Relaxed surfaces of NdCoSi (I41md)

Miller indices refer to the conventional cell with roughly a = 4.1 Å, c = 13.9 Å. A slab's termination, or an adsorbate's site, needn't be the most stable one. Unless it was free, the lattice is the bulk crystal's, which may come from another functional.

A (112) slab (8 Co, 8 Nd and 8 Si atoms, net moment 0.3 μB), relaxed in r2SCAN with the first 12 atoms held:
24
Lattice="5.8902 0 0 0 7.4004 0 0 0 24.6052" pbc="T T F"
Si 2.974 3.296 10.471
Si 4.389 6.996 10.471
Nd 0.054 2.278 10.863
Nd 1.419 5.978 10.863
Co 2.886 1.17 11.423
Co 4.477 4.87 11.423
Si 1.443 0.739 13.182
Si 0.029 4.439 13.182
Nd 2.999 3.421 13.574
Nd 4.364 7.121 13.574
Co 5.831 2.312 14.134
Co 1.532 6.013 14.134
Si 0.062 2.159 7.893
Si 1.41 5.859 7.893
Nd 3.018 1.173 8.176
Nd 4.344 4.873 8.176
Co 5.792 0.014 8.649
Co 1.571 3.714 8.649
Si 4.478 1.822 15.885
Si 2.885 5.522 15.885
Nd 1.486 0.859 16.166
Nd 5.877 4.559 16.166
Co 2.994 3.387 16.602
Co 4.368 7.087 16.602

A (110) slab (8 Co, 8 Nd and 8 Si atoms, net moment 1.6 μB), relaxed in r2SCAN:
24
Lattice="5.8838 0 0 -2.8745 6.8193 0 0 0 25.9351" pbc="T T F"
Si 4.355 2.272 7.922
Nd 1.435 3.334 7.966
Co -1.275 4.493 7.978
Co 2.863 1.252 9.3
Si 0.105 5.777 9.285
Nd -2.834 6.817 9.322
Nd 4.391 3.431 10.743
Co 1.574 4.694 10.681
Si 1.449 2.356 10.774
Nd 2.897 0.024 12.22
Co 0.041 1.244 12.207
Si 2.984 5.741 12.215
Si 4.421 2.331 13.72
Nd 1.46 3.434 13.715
Co -1.396 4.654 13.728
Nd 5.828 0.021 15.192
Si 0.012 5.766 15.161
Co 3.011 1.284 15.254
Nd -1.397 3.407 16.613
Co 1.425 4.661 16.635
Si 1.542 2.367 16.65
Co 0.162 1.083 17.957
Si 2.918 5.682 18.013
Nd -0.002 6.744 17.969

A (101) slab (12 Co, 12 Nd and 12 Si atoms), relaxed in r2SCAN with the first 12 atoms held:
36
Lattice="7.4004 0 0 2.2855 8.0057 0 0 0 26.5627" pbc="T T F"
Nd 2.565 1.402 11.749
Nd 3.708 5.405 11.749
Si 5.247 2.812 12.514
Si 6.39 6.814 12.514
Co 7.373 2.101 13.155
Co 8.516 6.104 13.155
Si 1.547 3.852 13.472
Si 2.689 7.855 13.472
Co 3.673 3.272 14.233
Co 4.816 7.275 14.233
Nd 5.123 0.728 14.814
Nd 6.265 4.731 14.814
Nd 3.874 1.041 8.094
Nd 5.017 5.043 8.094
Si 6.461 2.471 8.696
Si 7.604 6.474 8.696
Co 1.175 1.809 9.115
Co 2.318 5.812 9.115
Si 2.724 3.534 9.436
Si 3.867 7.537 9.436
Co 4.845 2.935 10.183
Co 5.988 6.938 10.183
Nd 6.326 0.35 10.874
Nd 7.468 4.353 10.874
Nd 1.372 1.761 15.818
Nd 2.515 5.764 15.818
Si 4.161 3.136 16.451
Si 5.303 7.139 16.451
Co 6.125 2.5 17.444
Co 7.268 6.503 17.444
Si 6.544 0.235 17.538
Si 7.686 4.238 17.538
Co 2.495 3.613 17.922
Co 3.638 7.616 17.922
Nd 3.941 1.051 18.624
Nd 5.083 5.054 18.624

A (103) slab (16 Co, 16 Nd and 16 Si atoms, net moment 0.7 μB), relaxed in r2SCAN with the first 18 atoms held:
48
Lattice="8.3255 0 0 2.1358 9.214 0 0 0 27.2404" pbc="T T F"
Nd 2.061 3.602 11.667
Nd 6.223 3.602 11.667
Si 2.17 6.725 11.679
Si 6.332 6.725 11.679
Si 4.182 1.391 12.479
Si 8.344 1.391 12.479
Co 2.144 8.383 13.319
Co 6.306 8.383 13.319
Nd 4.242 6.161 13.922
Nd 8.404 6.161 13.922
Co 4.281 3.132 14.027
Co 8.443 3.132 14.027
Nd 2.056 0.803 14.748
Nd 6.219 0.803 14.748
Si 2.165 3.926 14.76
Si 6.328 3.926 14.76
Si 2.15 7.805 15.56
Si 6.313 7.805 15.56
Co 4.229 8.598 8.05
Nd 2.097 2.328 8.12
Nd 6.259 2.328 8.116
Co 8.389 8.598 8.051
Si 4.157 0.176 8.623
Si 8.318 0.175 8.615
Nd 2.121 6.301 8.746
Nd 6.287 6.299 8.743
Si 4.175 4.138 9.413
Si 8.333 4.137 9.413
Co 4.173 1.931 10.159
Co 8.336 1.93 10.156
Co 4.262 5.986 10.818
Co 8.421 5.99 10.812
Nd 4.227 8.922 10.906
Nd 8.393 8.921 10.91
Co 2.121 5.608 16.414
Co 6.322 5.589 16.39
Nd 4.196 3.225 16.773
Nd 8.376 3.191 17.058
Co 0.147 0.179 17.224
Co 4.321 0.29 17.335
Si 2.169 0.974 17.825
Nd 4.2 7.124 17.786
Nd 8.337 7.074 17.784
Si 6.43 0.909 17.893
Si 6.19 4.724 18.432
Si 2.195 4.755 18.469
Co 5.472 2.647 19.026
Co 2.91 2.708 19.171

A (100) slab (20 Co, 20 Nd and 20 Si atoms), relaxed in r2SCAN with the first 12 atoms held:
60
Lattice="8.3255 0 0 0.0953 13.6389 0 0 0 23.9776" pbc="T T F"
Nd 2.148 10.209 11.923
Nd 6.31 10.209 11.923
Si 2.093 4.48 11.972
Si 6.256 4.48 11.972
Co 4.14 5.56 11.971
Co 8.303 5.56 11.971
Si 0.076 7.889 12.013
Si 4.239 7.889 12.013
Nd 0.166 13.618 11.998
Nd 4.329 13.618 11.998
Co 2.119 2.15 12.055
Co 6.282 2.15 12.055
Co 4.192 5.544 7.723
Co 8.354 5.544 7.723
Si 2.115 4.522 7.784
Si 6.277 4.522 7.784
Nd 0.049 0.082 8.029
Nd 4.212 0.082 8.029
Si 0.069 7.792 7.986
Si 4.232 7.792 7.986
Nd 2.155 9.982 8.006
Nd 6.318 9.982 8.006
Co 2.134 2.241 8.101
Co 6.296 2.241 8.101
Co 2.175 12.414 9.614
Co 6.338 12.414 9.614
Si 0.085 11.323 9.822
Si 4.248 11.323 9.822
Nd 0.037 3.433 9.856
Nd 4.2 3.433 9.856
Nd 2.159 6.731 9.923
Nd 6.322 6.731 9.923
Co 0.083 8.99 9.881
Co 4.245 8.99 9.881
Si 2.125 1.059 10.032
Si 6.288 1.059 10.032
Si 2.127 1.031 14.022
Si 6.29 1.031 14.022
Nd 0.041 3.424 14.11
Nd 4.204 3.424 14.11
Nd 2.152 6.729 14.055
Nd 6.315 6.729 14.055
Co 0.08 8.991 14.106
Co 4.243 8.991 14.106
Si 0.09 11.304 14.11
Si 4.252 11.304 14.11
Co 2.17 12.378 14.346
Co 6.333 12.378 14.346
Nd 0.048 0.038 15.949
Nd 4.211 0.038 15.949
Co 2.131 2.264 15.924
Co 6.294 2.264 15.924
Si 0.062 7.797 15.998
Si 4.225 7.797 15.998
Nd 2.155 9.986 15.954
Nd 6.318 9.986 15.954
Si 2.118 4.548 16.198
Si 6.281 4.548 16.198
Co 4.195 5.553 16.248
Co 8.358 5.553 16.248
